Relaxed crystal structures

MnTiO4 (P21/c), relaxed in r2SCAN+U:
{"group": "P2_1/c", "cell": {"a": 5.368, "b": 4.506, "c": 5.353, "beta": 113.8}, "sites": [["Mn", "2a", 0, 0, 0], ["Ti", "2d", 0.5, 0, 0.5], ["O", "4e", 0.1473, 0.2012, 0.3433], ["O", "4e", 0.3423, 0.6856, 0.6452]]}

Cr2TiO5 (Cmcm), relaxed in r2SCAN+U:
{"group": "Cmcm", "cell": {"a": 3.831, "b": 9.549, "c": 9.668}, "sites": [["Cr", "8f", 0, 0.1431, 0.0583], ["Ti", "4c", 0, 0.8094, 0.25], ["O", "4c", 0, 0.2436, 0.25], ["O", "8f", 0, 0.0501, 0.6199], ["O", "8f", 0, 0.314, 0.5685]]}

NiMnTiO4 (P4322), relaxed in r2SCAN+U:
{"group": "P4_322", "cell": {"a": 6.041, "c": 8.485}, "sites": [["Ni", "4a", 0, 0.2531, 0], ["Mn", "4c", 0.2478, 0.2478, 0.625], ["Ti", "4b", 0.5, 0.2386, 0], ["O", "8d", 0.0325, 0.2616, 0.2447], ["O", "8d", 0.263, 0.4819, 0.0184]]}
